Relaxed point defects in Al3Li3Sb2As4K6 (Ibam)

Each is one defect in a periodic cell, named by the atoms that it adds and removes. Nearby atoms may have rearranged, and its site needn't be the most stable one. Unless it was free, the lattice is the bulk crystal's, which may come from another functional.

One As vacancy (Al24As31K48Li24Sb16, charge +3), relaxed in r2SCAN+rVV10:
143
Lattice="-9.6465 7.6184 9.6277 -9.6465 7.6184 -9.6277 -6.431 -15.2367 0" pbc="T T T"
Al -16.046 -7.557 -7.921
Al -12.866 0.007 -7.894
K -14.263 -4.878 -6.476
K -11.544 4.774 -6.469
K -17.55 -2.627 -6.379
K -11.09 -2.634 -6.383
As -14.308 -1.375 -6.369
As -11.43 1.373 -6.364
K -14.655 2.66 -6.368
K -8.186 2.658 -6.366
As -17.476 -6.178 -6.303
As -8.203 6.322 -6.28
Li -12.601 -7.753 -5
Al -9.934 7.382 -5.008
Li -16.099 0.024 -4.823
Al -12.865 0.007 -4.822
Li -9.639 0 -4.814
Li -13.01 7.634 -4.807
As -11.124 -8.946 -3.264
As -8.191 -6.231 -3.262
K -18.033 -4.872 -3.266
K -11.179 -4.826 -3.256
K -21.088 -2.642 -3.258
K -8.127 -2.647 -3.26
K -14.64 -2.502 -3.263
As -17.882 -1.375 -3.263
As -11.436 -1.377 -3.264
As -4.969 -1.361 -3.26
As -20.74 1.384 -3.26
As -14.307 1.37 -3.262
As -7.849 1.381 -3.259
K -11.123 2.635 -3.25
K -17.579 2.69 -3.255
K -4.674 2.684 -3.25
K -7.887 4.861 -3.262
As -17.526 6.249 -3.257
As -11.15 6.207 -3.263
As -14.678 9.024 -3.257
K -14.427 4.884 -3.249
Al -9.619 -7.592 -1.742
Li -6.411 -7.601 -1.737
Li -22.501 0.013 -1.741
Al -19.307 0.013 -1.739
Li -16.095 0.028 -1.725
Al -12.865 0.004 -1.737
Li -9.639 -0.009 -1.737
Al -6.414 0.002 -1.737
Li -3.216 0.022 -1.735
Li -19.31 7.627 -1.737
Al -16.108 7.628 -1.737
Li -12.992 7.634 -1.743
Li -12.617 -7.768 -1.55
Al -9.945 7.35 -1.505
Sb -17.542 -6.078 -0.067
Sb -8.158 6.154 -0.053
K -8.146 -12.633 -0.046
K -4.935 -10.153 -0.022
Sb -8.174 -9.089 -0.009
Sb -11.141 -6.107 -0.015
Sb -4.705 -6.115 0.008
K -7.923 -5.022 0.016
K -4.714 -2.569 -0.013
K -17.583 -2.52 0.001
K -11.14 -2.538 0.015
Sb -20.789 -1.486 0.012
Sb -14.358 -1.484 0.002
Sb -7.903 -1.476 0.003
Sb -24.226 1.52 -0.005
Sb -17.822 1.49 0.01
Sb -11.373 1.463 0.004
Sb -4.932 1.496 0.016
K -8.144 2.536 -0.001
K -20.994 2.619 -0.028
K -14.59 2.562 0.005
K -17.796 5.056 0.008
Sb -21.025 6.145 0
Sb -14.585 6.144 -0.004
Sb -17.57 9.115 0.009
K -20.795 10.187 -0.026
K -14.396 10.207 -0.001
K -17.568 12.65 -0.048
K -11.33 -10.245 0.064
Sb -1.46 -1.449 0.051
K -14.326 -4.985 0.185
K -11.442 4.899 0.194
Al -9.649 -7.62 1.749
Li -6.431 -7.604 1.73
Al -19.291 0.003 1.738
Li -16.073 0.014 1.747
Al -6.437 0.009 1.748
Li -3.264 -0.006 1.733
Li -22.457 0.053 1.671
Li -19.297 7.627 1.734
Al -16.078 7.638 1.745
Al -16.056 -7.576 1.77
Li -12.824 -7.582 1.791
Al -12.866 0 1.759
Li -9.65 -0.003 1.751
Li -12.911 7.611 1.77
K -20.974 -2.759 3.223
As -11.058 6.278 3.231
As -11.098 -8.994 3.254
As -14.638 -6.217 3.265
As -8.236 -6.237 3.258
K -17.814 -4.92 3.282
K -11.372 -4.893 3.281
K -8.187 -2.67 3.264
K -14.608 -2.638 3.291
As -17.869 -1.373 3.27
As -11.433 -1.373 3.272
As -5.001 -1.372 3.276
As -20.723 1.409 3.272
As -14.299 1.387 3.263
As -7.873 1.39 3.262
K -17.527 2.706 3.251
K -11.119 2.652 3.292
K -4.738 2.71 3.267
K -14.35 4.927 3.274
K -7.906 4.933 3.284
As -17.494 6.257 3.264
As -14.627 9.017 3.255
Al -16.07 -7.598 4.828
Li -12.855 -7.605 4.827
Al -9.666 -7.606 4.815
Al -19.26 0.029 4.811
Li -16.057 0.013 4.819
Al -12.866 0.01 4.824
Li -9.665 0.006 4.822
Al -6.462 0.008 4.818
Al -16.058 7.628 4.815
Li -12.868 7.642 4.821
As -17.501 -6.224 6.366
K -14.31 -4.903 6.367
K -17.532 -2.658 6.368
K -11.119 -2.661 6.372
As -14.3 -1.369 6.373
As -11.438 1.396 6.372
K -14.606 2.694 6.371
K -8.211 2.676 6.369
K -11.4 4.95 6.376
As -8.222 6.251 6.366
Al -16.07 -7.598 7.879
Al -12.867 0.014 7.889

One As vacancy (Al24As31K48Li24Sb16, charge +1), relaxed in r2SCAN+rVV10:
143
Lattice="-9.6465 7.6184 9.6277 -9.6465 7.6184 -9.6277 -6.431 -15.2367 0" pbc="T T T"
Al -12.86 0.006 -7.89
Al -16.063 -7.589 -7.83
K -14.311 -4.939 -6.39
K -17.547 -2.647 -6.372
K -11.099 -2.642 -6.381
As -14.3 -1.38 -6.365
As -11.43 1.378 -6.366
K -14.606 2.697 -6.37
K -8.175 2.674 -6.362
K -11.415 4.907 -6.372
As -17.464 -6.211 -6.259
As -8.202 6.3 -6.263
Li -12.718 -7.716 -4.924
Li -16.088 0.026 -4.822
Al -12.862 0.008 -4.819
Li -9.638 0.004 -4.813
Li -12.891 7.591 -4.797
Al -9.726 7.546 -4.687
As -11.105 -8.959 -3.258
As -8.189 -6.23 -3.26
K -17.94 -4.893 -3.256
K -11.23 -4.86 -3.253
K -21.07 -2.654 -3.257
K -14.632 -2.555 -3.263
K -8.134 -2.641 -3.26
As -17.868 -1.364 -3.261
As -11.433 -1.375 -3.26
As -4.976 -1.366 -3.261
As -20.731 1.386 -3.26
As -14.304 1.37 -3.261
As -7.849 1.377 -3.26
K -11.122 2.65 -3.259
K -17.561 2.695 -3.256
K -4.672 2.675 -3.256
K -14.386 4.908 -3.253
K -7.904 4.87 -3.251
As -11.19 6.1 -3.262
As -17.52 6.256 -3.261
As -14.649 9.006 -3.26
Al -9.673 7.593 -1.911
Al -9.628 -7.594 -1.739
Li -6.415 -7.612 -1.735
Li -22.511 0.009 -1.735
Al -19.3 0.015 -1.736
Li -16.088 0.026 -1.725
Al -12.861 0.011 -1.733
Li -9.639 0.005 -1.734
Al -6.414 0.006 -1.739
Li -3.203 0.016 -1.732
Li -19.296 7.635 -1.737
Al -16.085 7.629 -1.74
Li -12.883 7.592 -1.749
Li -12.739 -7.704 -1.62
Sb -17.513 -6.123 -0.097
Sb -8.166 6.182 -0.081
K -8.138 -12.662 0.008
K -11.353 -10.22 0.035
K -4.93 -10.174 -0.006
Sb -8.164 -9.099 -0.006
Sb -11.13 -6.094 -0.018
Sb -4.7 -6.122 0.005
K -7.92 -5.025 0.009
K -4.703 -2.554 0.007
K -17.581 -2.55 0.002
K -11.141 -2.535 0.016
Sb -20.784 -1.477 0.011
Sb -14.351 -1.48 0.003
Sb -7.908 -1.472 0
Sb -1.465 -1.455 0.043
Sb -24.237 1.497 0.02
Sb -17.815 1.5 0.011
Sb -11.374 1.491 0.007
Sb -4.934 1.491 0.01
K -21.009 2.598 -0.008
K -14.575 2.585 0.01
K -8.144 2.575 -0.001
K -11.361 5.049 -0.016
K -17.792 5.063 0.005
Sb -21.02 6.143 -0.002
Sb -14.593 6.145 0.002
Sb -17.565 9.123 0.003
K -20.793 10.203 -0.005
K -14.349 10.183 -0.017
K -17.575 12.675 0.005
K -14.346 -5.023 0.107
Al -16.067 -7.598 1.71
Li -12.852 -7.606 1.732
Al -9.648 -7.615 1.741
Li -6.428 -7.604 1.736
Li -22.496 0.018 1.733
Al -19.295 0.008 1.747
Li -16.077 0.011 1.745
Li -9.642 0.013 1.743
Al -6.433 0.014 1.748
Li -19.288 7.631 1.736
Al -16.076 7.631 1.739
Li -12.856 7.626 1.712
Al -12.858 0.01 1.752
Li -3.21 0.017 1.772
As -14.639 -6.23 3.248
K -17.813 -4.953 3.231
K -21.002 -2.731 3.243
K -7.9 4.958 3.234
As -11.061 6.265 3.23
As -11.086 -8.989 3.252
As -8.228 -6.228 3.254
K -11.391 -4.917 3.269
K -14.605 -2.652 3.279
K -8.182 -2.662 3.258
As -17.869 -1.372 3.273
As -11.428 -1.371 3.266
As -5.004 -1.366 3.263
As -20.725 1.411 3.284
As -14.295 1.387 3.264
As -7.866 1.399 3.261
K -17.52 2.705 3.257
K -11.114 2.69 3.266
K -4.698 2.683 3.276
K -14.321 4.953 3.255
As -17.5 6.253 3.265
As -14.629 9.007 3.255
Al -16.071 -7.608 4.806
Li -12.864 -7.609 4.811
Al -9.656 -7.606 4.812
Al -19.274 0.024 4.818
Li -16.064 0.007 4.818
Al -12.859 0.011 4.819
Li -9.65 0.016 4.816
Al -6.439 0.012 4.815
Al -16.061 7.627 4.812
Li -12.851 7.631 4.805
As -17.497 -6.229 6.363
K -14.324 -4.931 6.375
K -17.538 -2.676 6.369
K -11.112 -2.663 6.37
As -14.291 -1.374 6.37
As -11.432 1.395 6.368
K -14.598 2.695 6.372
K -8.183 2.688 6.369
K -11.395 4.958 6.38
As -8.217 6.249 6.364
Al -16.072 -7.607 7.888
Al -12.859 0.012 7.886

One As vacancy (Al24As31K48Li24Sb16, atomic moments summing to 0.4 μB), relaxed in r2SCAN+rVV10:
143
Lattice="-9.6465 7.6184 9.6277 -9.6465 7.6184 -9.6277 -6.431 -15.2367 0" pbc="T T T"
Al -12.863 0.001 -7.897
Al -16.075 -7.605 -7.798
K -17.538 -2.672 -6.368
K -11.139 -2.674 -6.364
As -14.296 -1.373 -6.378
As -11.426 1.373 -6.383
K -14.606 2.67 -6.365
K -8.178 2.677 -6.361
K -11.423 4.886 -6.377
K -14.321 -4.983 -6.297
As -17.501 -6.256 -6.244
As -8.212 6.306 -6.232
Li -12.736 -7.614 -4.859
Li -16.088 -0.003 -4.818
Al -12.859 0.007 -4.824
Li -9.633 0.01 -4.82
Li -12.912 7.532 -4.783
Al -9.796 7.486 -4.626
As -11.095 -8.97 -3.266
As -8.187 -6.246 -3.265
K -17.869 -4.91 -3.259
K -11.23 -4.82 -3.252
K -21.063 -2.674 -3.259
K -8.145 -2.654 -3.264
K -14.58 -2.596 -3.262
As -17.878 -1.385 -3.262
As -4.978 -1.375 -3.261
As -11.403 -1.329 -3.263
As -14.314 1.348 -3.262
As -20.741 1.377 -3.26
As -7.84 1.381 -3.262
K -11.13 2.61 -3.26
K -17.565 2.669 -3.262
K -4.669 2.675 -3.257
K -14.438 4.852 -3.252
K -7.912 4.877 -3.258
As -11.305 5.967 -3.267
As -17.534 6.246 -3.26
As -14.656 8.987 -3.261
Al -9.759 7.52 -1.972
Li -12.897 7.54 -1.767
Li -12.758 -7.611 -1.695
Al -9.636 -7.606 -1.741
Li -6.42 -7.625 -1.74
Li -22.516 -0.004 -1.728
Al -19.303 -0.002 -1.741
Li -16.089 -0.004 -1.735
Al -12.858 0.007 -1.735
Li -9.632 0.015 -1.735
Al -6.417 0.002 -1.741
Li -3.207 0.008 -1.728
Li -19.302 7.625 -1.738
Al -16.089 7.615 -1.741
Sb -17.538 -6.155 -0.112
Sb -8.176 6.194 -0.116
K -8.148 -12.674 0.028
K -11.367 -10.193 0.009
K -4.93 -10.195 0.009
Sb -8.159 -9.112 -0.007
Sb -11.114 -6.112 0.008
Sb -4.702 -6.124 -0.008
K -14.35 -5.06 -0.022
K -7.922 -5.043 0.009
K -17.576 -2.577 -0.007
K -11.155 -2.557 -0.006
K -4.708 -2.563 0.006
Sb -20.782 -1.493 0.008
Sb -14.351 -1.483 0.012
Sb -7.916 -1.485 -0.01
Sb -1.469 -1.465 0.044
Sb -24.249 1.48 0.041
Sb -17.807 1.486 -0.009
Sb -11.372 1.482 0.017
Sb -4.942 1.489 0.013
K -21.01 2.572 0.007
K -14.572 2.564 0
K -8.146 2.583 -0.005
K -17.802 5.046 0.006
K -11.372 5.028 -0.018
Sb -21.023 6.129 -0.007
Sb -14.608 6.127 0.009
Sb -17.571 9.113 0.003
K -20.796 10.194 -0.008
K -14.354 10.173 -0.025
K -17.579 12.676 0.026
Al -16.074 -7.607 1.687
Li -12.857 -7.606 1.715
Al -9.639 -7.621 1.745
Li -6.43 -7.613 1.734
Al -19.277 -0.007 1.738
Li -16.076 0.001 1.742
Li -9.647 0 1.741
Al -6.444 0.001 1.745
Li -19.293 7.615 1.735
Al -16.082 7.619 1.74
Li -12.86 7.615 1.704
Li -22.498 0.012 1.758
Al -12.863 0.002 1.754
Li -3.222 -0.002 1.781
As -14.65 -6.242 3.237
K -17.822 -4.962 3.216
K -17.528 2.687 3.248
K -7.901 4.962 3.215
As -11.065 6.253 3.228
As -11.089 -9.002 3.255
As -8.217 -6.24 3.273
K -11.398 -4.937 3.259
K -21.023 -2.697 3.263
K -14.604 -2.679 3.264
K -8.195 -2.681 3.253
As -17.857 -1.394 3.268
As -11.429 -1.381 3.269
As -5.029 -1.39 3.254
As -20.696 1.393 3.251
As -14.296 1.385 3.271
As -7.873 1.389 3.261
K -11.117 2.683 3.266
K -4.691 2.668 3.283
K -14.322 4.943 3.255
As -17.506 6.242 3.27
As -14.635 9.001 3.253
Al -16.076 -7.616 4.8
Li -12.869 -7.62 4.806
Al -9.659 -7.621 4.814
Al -19.276 0.012 4.808
Li -16.066 -0.007 4.814
Al -12.861 0.002 4.818
Li -9.655 0.006 4.815
Al -6.446 -0.004 4.814
Al -16.063 7.622 4.812
Li -12.853 7.622 4.802
As -17.503 -6.241 6.363
K -14.334 -4.947 6.378
K -17.545 -2.684 6.365
K -11.114 -2.681 6.368
As -14.289 -1.388 6.366
As -11.434 1.39 6.367
K -14.608 2.685 6.366
K -8.179 2.681 6.368
K -11.394 4.955 6.379
As -8.221 6.242 6.365
Al -16.076 -7.615 7.896
Al -12.862 0.001 7.883

One As vacancy (Al24As31K48Li24Sb16, charge +2, atomic moments summing to 0.3 μB), relaxed in r2SCAN+rVV10:
143
Lattice="-9.6465 7.6184 9.6277 -9.6465 7.6184 -9.6277 -6.431 -15.2367 0" pbc="T T T"
Al -16.057 -7.578 -7.858
Al -12.863 0.005 -7.894
K -14.288 -4.911 -6.422
K -17.546 -2.646 -6.373
K -11.093 -2.643 -6.378
As -14.301 -1.377 -6.371
As -11.429 1.374 -6.368
K -14.634 2.673 -6.368
K -8.184 2.667 -6.364
K -11.47 4.843 -6.413
As -17.47 -6.2 -6.271
As -8.204 6.311 -6.259
Li -12.648 -7.735 -4.964
Li -16.093 0.022 -4.824
Al -12.865 0.006 -4.823
Li -9.638 -0.001 -4.816
Al -9.838 7.458 -4.83
Li -12.948 7.611 -4.803
As -11.108 -8.955 -3.261
As -8.183 -6.228 -3.262
K -17.987 -4.876 -3.264
K -11.201 -4.836 -3.257
K -8.139 -2.652 -3.262
K -21.076 -2.646 -3.26
K -14.639 -2.535 -3.262
As -17.879 -1.367 -3.262
As -11.435 -1.372 -3.264
As -4.974 -1.365 -3.263
As -20.737 1.383 -3.261
As -14.305 1.368 -3.263
As -7.849 1.373 -3.26
K -11.12 2.635 -3.254
K -17.572 2.687 -3.259
K -4.669 2.677 -3.253
K -14.415 4.889 -3.253
K -7.885 4.858 -3.261
As -11.19 6.128 -3.262
As -17.529 6.249 -3.261
As -14.673 9.01 -3.259
Al -9.62 -7.595 -1.744
Li -6.411 -7.609 -1.738
Li -22.508 0.01 -1.738
Al -19.305 0.012 -1.737
Li -16.092 0.024 -1.727
Al -12.864 0.006 -1.734
Li -9.639 -0.004 -1.735
Al -6.414 0.003 -1.737
Li -3.21 0.015 -1.734
Al -9.802 7.482 -1.742
Li -19.304 7.631 -1.739
Al -16.1 7.623 -1.74
Li -12.937 7.609 -1.745
Li -12.672 -7.736 -1.584
Sb -17.525 -6.112 -0.086
Sb -8.169 6.17 -0.08
K -8.144 -12.649 -0.017
K -11.339 -10.233 0.05
K -4.933 -10.167 -0.014
Sb -8.168 -9.093 -0.007
Sb -11.13 -6.098 -0.016
Sb -4.704 -6.119 0.004
K -7.922 -5.022 0.011
K -4.704 -2.562 -0.003
K -17.576 -2.543 0.002
K -11.141 -2.542 0.014
Sb -20.786 -1.482 0.011
Sb -14.357 -1.482 0.005
Sb -7.907 -1.477 0.003
Sb -1.456 -1.449 0.046
Sb -24.244 1.496 0.007
Sb -17.818 1.492 0.007
Sb -11.372 1.482 0.004
Sb -4.93 1.492 0.013
K -21.004 2.604 -0.017
K -14.579 2.57 0.007
K -8.15 2.558 -0.002
K -17.799 5.055 0.003
Sb -21.023 6.144 -0.005
Sb -14.591 6.138 -0.003
Sb -17.567 9.117 0.004
K -20.793 10.195 -0.019
K -14.368 10.195 -0.011
K -17.575 12.661 -0.02
K -14.339 -5.006 0.135
K -11.388 4.987 0.071
Al -16.062 -7.593 1.73
Al -9.649 -7.613 1.741
Li -6.43 -7.607 1.732
Li -22.481 0.033 1.708
Al -19.293 0.006 1.746
Li -16.074 0.012 1.744
Li -9.647 0.005 1.746
Al -6.433 0.009 1.748
Li -19.293 7.628 1.732
Al -16.075 7.631 1.738
Li -12.883 7.615 1.737
Li -12.842 -7.595 1.752
Al -12.862 0.004 1.752
Li -3.237 0.003 1.755
K -20.985 -2.747 3.234
As -11.061 6.267 3.228
As -11.09 -8.989 3.251
As -14.643 -6.228 3.255
As -8.229 -6.233 3.256
K -17.813 -4.938 3.25
K -11.382 -4.906 3.27
K -14.606 -2.65 3.28
K -8.187 -2.668 3.262
As -17.862 -1.375 3.266
As -11.43 -1.372 3.269
As -5.004 -1.373 3.27
As -20.719 1.412 3.278
As -14.296 1.384 3.264
As -7.871 1.391 3.261
K -17.525 2.703 3.258
K -11.119 2.673 3.275
K -4.712 2.699 3.274
K -14.335 4.936 3.26
K -7.907 4.945 3.25
As -17.498 6.253 3.261
As -14.631 9.007 3.253
Al -16.073 -7.607 4.813
Li -12.862 -7.608 4.815
Al -9.661 -7.606 4.812
Al -19.263 0.023 4.814
Li -16.058 0.007 4.817
Al -12.861 0.01 4.82
Li -9.658 0.011 4.818
Al -6.453 0.004 4.816
Al -16.061 7.625 4.811
Li -12.86 7.633 4.81
As -17.502 -6.229 6.364
K -14.317 -4.919 6.368
K -17.532 -2.666 6.364
K -11.114 -2.664 6.368
As -14.291 -1.373 6.37
As -11.435 1.397 6.368
K -14.602 2.693 6.368
K -8.203 2.679 6.365
K -11.395 4.952 6.374
As -8.219 6.246 6.364
Al -16.073 -7.606 7.883
Al -12.862 0.013 7.885

One As vacancy (Al12As15K24Li12Sb8, charge +3), loosely relaxed in HSE06:
71
Lattice="-3.2155 -7.6184 -9.6277 -3.2155 7.6184 -9.6277 12.862 0 0" pbc="T T T"
Li -3.157 0.047 -17.587
Al 0.003 -0.008 -17.521
Li 3.176 -0.019 -17.523
Al 6.47 0.053 -17.548
As 1.43 -1.376 -15.976
As -1.419 1.401 -15.992
As -4.974 -1.282 -15.9
As 5.041 1.435 -15.935
Al 6.137 -0.249 -14.652
Li -2.943 -0.141 -14.639
Al 0.015 0.022 -14.447
Li 3.101 0.007 -14.439
K -1.48 -4.954 -12.895
K 4.961 -4.977 -12.871
K 8.201 -2.758 -12.897
K 1.657 -2.73 -12.879
As 4.946 -1.395 -12.889
As -1.475 -1.323 -12.894
As 1.434 1.392 -12.893
K 4.496 2.749 -12.893
K -1.548 2.774 -12.885
K 1.476 5.02 -12.903
Al 0.015 0.023 -11.366
Li 3.116 0.016 -11.371
Li -2.958 -0.149 -11.175
Al 6.116 -0.284 -11.108
K 1.515 -5.04 -9.664
K 7.922 -5.044 -9.677
Sb 1.486 -1.46 -9.653
Sb 7.925 -1.432 -9.704
Sb 4.995 1.536 -9.709
K -1.467 5.051 -9.659
Sb 4.711 -6.169 -9.61
Sb -1.724 -6.128 -9.631
K -1.671 -2.629 -9.595
Sb -1.477 1.496 -9.643
K 1.708 2.609 -9.633
K 4.937 5.086 -9.642
Sb 1.743 6.144 -9.618
Sb 8.196 6.172 -9.578
K 4.639 -2.727 -9.454
K 8.201 2.615 -9.495
Al 0.011 -0.005 -7.899
Li 3.18 -0.011 -7.884
Al 6.459 0.045 -7.884
Li 9.693 0.032 -7.857
K -1.404 -4.925 -6.459
K 4.933 -4.921 -6.364
K 1.74 -2.654 -6.379
K 8.191 -2.627 -6.369
As -1.429 -1.375 -6.387
As 5.029 -1.335 -6.421
As 1.435 1.368 -6.392
As 7.881 1.382 -6.38
K 4.666 2.641 -6.35
K -1.713 2.685 -6.356
K 7.775 4.807 -6.445
K 1.55 4.856 -6.416
Al 0.008 0.005 -4.83
Li 3.208 0.014 -4.82
Al 6.445 0.01 -4.817
Li 9.65 0.021 -4.822
K 11.099 -2.478 -3.259
As 1.421 -1.372 -3.268
As 7.87 -1.367 -3.27
As 5.013 1.36 -3.266
As 11.436 1.357 -3.264
Al 0.018 0.017 -1.74
Li 3.229 -0.003 -1.744
Al 6.435 -0.004 -1.733
Li 9.638 0.022 -1.726

One As vacancy (Al12As15K24Li12Sb8, charge +2, atomic moments summing to 0.3 μB), relaxed in HSE06:
71
Lattice="-3.2155 -7.6184 -9.6277 -3.2155 7.6184 -9.6277 12.862 0 0" pbc="T T T"
Li -3.176 0.031 -17.556
Al 0 -0.003 -17.519
Li 3.19 -0.008 -17.509
Al 6.453 0.034 -17.493
As 1.423 -1.375 -15.985
As -1.426 1.399 -15.985
As -4.989 -1.294 -15.883
As 5.046 1.406 -15.902
Li -3.006 -0.118 -14.598
Al 6.239 -0.164 -14.455
Al 0.013 0.019 -14.445
Li 3.138 -0.018 -14.434
K -1.481 -4.958 -12.884
K 4.953 -4.982 -12.882
K 8.189 -2.751 -12.888
K 1.664 -2.724 -12.884
As 4.894 -1.48 -12.889
As -1.474 -1.324 -12.89
As 1.439 1.382 -12.892
K 4.546 2.73 -12.889
K -1.568 2.755 -12.884
K 1.483 5.003 -12.902
Al 6.273 -0.146 -11.362
Al 0.011 0.021 -11.365
Li 3.159 -0.013 -11.372
Li -3.031 -0.111 -11.21
K 1.511 -5.034 -9.65
Sb 7.91 -1.425 -9.724
Sb 4.993 1.494 -9.732
Sb 4.697 -6.157 -9.61
Sb -1.736 -6.146 -9.611
K 7.921 -5.039 -9.647
K -1.694 -2.619 -9.597
K 4.681 -2.636 -9.572
Sb 1.469 -1.463 -9.646
Sb -1.475 1.503 -9.645
K 1.726 2.592 -9.638
K -1.481 5.057 -9.635
K 4.942 5.065 -9.634
Sb 1.743 6.148 -9.618
Sb 8.194 6.169 -9.578
K 8.179 2.605 -9.523
Al 0.002 -0.004 -7.899
Li 3.196 -0.005 -7.904
Al 6.449 0.029 -7.92
Li 9.673 0.018 -7.884
K -1.431 -4.947 -6.413
K 4.947 -4.923 -6.37
K 1.745 -2.656 -6.386
K 8.181 -2.633 -6.392
As -1.435 -1.374 -6.38
As 5.021 -1.345 -6.42
As 1.43 1.368 -6.387
As 7.87 1.374 -6.39
K 4.686 2.649 -6.381
K -1.73 2.68 -6.36
K 1.527 4.877 -6.404
K 7.839 4.872 -6.401
Al 0.005 0.002 -4.825
Li 3.211 0.006 -4.824
Al 6.438 0.005 -4.829
Li 9.644 0.018 -4.826
K 11.098 -2.513 -3.253
As 1.419 -1.376 -3.262
As 7.868 -1.366 -3.269
As 5.004 1.358 -3.269
As 11.435 1.355 -3.258
Al 0.01 0.01 -1.729
Li 3.223 -0.004 -1.739
Al 6.435 0 -1.735
Li 9.638 0.017 -1.719

One As vacancy (Al12As15K24Li12Sb8, atomic moments summing to 0.4 μB), relaxed in HSE06:
71
Lattice="-3.2155 -7.6184 -9.6277 -3.2155 7.6184 -9.6277 12.862 0 0" pbc="T T T"
Li -3.198 0.023 -17.504
Al 0.01 -0.012 -17.527
Li 3.209 -0.004 -17.48
Al 6.434 0.027 -17.425
As 1.413 -1.395 -16
As -1.398 1.387 -16.013
As -4.998 -1.29 -15.856
As 5.018 1.366 -15.865
K -4.675 2.642 -15.909
Li -3.087 0.003 -14.5
Li 3.18 -0.084 -14.414
Al 0.01 0.009 -14.45
Al 6.286 -0.124 -14.245
K -1.475 -4.959 -12.87
K 4.935 -5.002 -12.9
K 1.645 -2.75 -12.888
K 8.163 -2.727 -12.888
As 4.777 -1.648 -12.895
As -1.47 -1.33 -12.89
As 1.449 1.363 -12.896
K 4.667 2.712 -12.89
K -1.599 2.792 -12.886
K 1.485 4.987 -12.903
Al 6.324 -0.099 -11.605
Li 3.194 -0.074 -11.398
Al 0.003 0.019 -11.367
Li -3.106 0.009 -11.303
Sb 7.9 -1.406 -9.752
K 4.705 -2.596 -9.657
Sb 4.989 1.445 -9.746
K 8.167 2.58 -9.658
Sb 4.702 -6.16 -9.628
Sb -1.745 -6.138 -9.575
K 1.509 -5.037 -9.628
K 7.921 -5.033 -9.61
K -1.722 -2.583 -9.6
Sb 1.459 -1.468 -9.632
Sb -1.45 1.513 -9.623
K 1.75 2.573 -9.648
K 4.952 5.044 -9.642
K -1.502 5.065 -9.614
Sb 1.734 6.144 -9.629
Sb 8.193 6.185 -9.573
Al 6.438 0.004 -7.959
Al 0.01 0.021 -7.897
Li 3.222 -0.003 -7.93
Li 9.66 0.023 -7.924
K 4.97 -4.945 -6.367
K 1.717 -2.665 -6.37
K 8.199 -2.644 -6.409
As 5.012 -1.366 -6.416
As -1.426 -1.339 -6.376
As 1.449 1.39 -6.375
As 7.856 1.356 -6.409
K -1.743 2.68 -6.365
K 4.703 2.656 -6.416
K 1.48 4.929 -6.375
K 7.893 4.9 -6.37
Al 0.016 0.025 -4.818
Li 3.222 0.017 -4.83
Al 6.428 -0.005 -4.844
Li 9.648 0.009 -4.83
As 7.862 -1.36 -3.275
As 1.452 -1.313 -3.252
As 4.996 1.349 -3.275
As 11.438 1.372 -3.253
K 11.157 -2.572 -3.249
Al 0.014 0.026 -1.712
Li 3.22 0.012 -1.729
Al 6.43 -0.001 -1.741
Li 9.65 0.008 -1.727

One As vacancy (Al12As15K24Li12Sb8, charge -1), relaxed in HSE06:
71
Lattice="-3.2155 -7.6184 -9.6277 -3.2155 7.6184 -9.6277 12.862 0 0" pbc="T T T"
Li -3.205 0.024 -17.492
Al 0.017 -0.019 -17.538
Li 3.203 -0.015 -17.479
Al 6.423 0.026 -17.415
As 1.407 -1.414 -16.004
As -1.394 1.378 -16.029
As 4.99 1.339 -15.854
K -4.689 2.637 -15.871
As -5.006 -1.288 -15.843
Al 0.001 0 -14.454
Li -3.099 0.055 -14.464
Li 3.168 -0.115 -14.405
Al 6.267 -0.138 -14.228
K -1.462 -4.952 -12.859
K 4.942 -5.014 -12.905
K 1.628 -2.773 -12.888
K 8.169 -2.715 -12.888
As 4.752 -1.688 -12.885
As -1.474 -1.337 -12.897
As 1.449 1.346 -12.897
K 4.702 2.709 -12.889
K -1.612 2.817 -12.891
K 1.485 4.985 -12.909
K 7.976 5.014 -12.882
Al 6.315 -0.118 -11.617
Li 3.185 -0.098 -11.407
Al -0.013 0.015 -11.365
Li -3.12 0.065 -11.339
Sb 7.907 -1.407 -9.75
K 4.701 -2.6 -9.654
Sb 4.98 1.429 -9.747
K 1.745 2.565 -9.651
K 8.164 2.579 -9.697
K 4.958 5.037 -9.662
Sb 4.718 -6.158 -9.638
Sb -1.747 -6.13 -9.563
K 1.516 -5.038 -9.619
K 7.926 -5.035 -9.6
K -1.72 -2.567 -9.599
Sb 1.458 -1.474 -9.634
Sb -1.456 1.53 -9.624
K -1.513 5.061 -9.636
Sb 1.725 6.137 -9.637
Sb 8.195 6.19 -9.574
Al 6.439 -0.002 -7.961
Al 0.019 0.048 -7.899
Li 3.217 -0.006 -7.924
Li 9.667 0.035 -7.932
K 4.968 -4.962 -6.362
K 1.699 -2.67 -6.358
K 8.224 -2.649 -6.395
As 5.014 -1.371 -6.412
As -1.417 -1.32 -6.378
As 1.475 1.416 -6.364
As 7.853 1.353 -6.411
K -1.736 2.679 -6.375
K 4.702 2.662 -6.419
K 1.462 4.948 -6.368
K 7.891 4.893 -6.373
Al 0.03 0.043 -4.823
Li 3.229 0.037 -4.824
Al 6.428 -0.004 -4.84
Li 9.663 0.003 -4.827
As 1.474 -1.273 -3.256
As 7.864 -1.349 -3.268
As 4.994 1.348 -3.275
As 11.446 1.385 -3.258
Al 0.022 0.036 -1.713
Li 3.226 0.021 -1.73
Al 6.427 0.003 -1.737
Li 9.666 0.006 -1.738
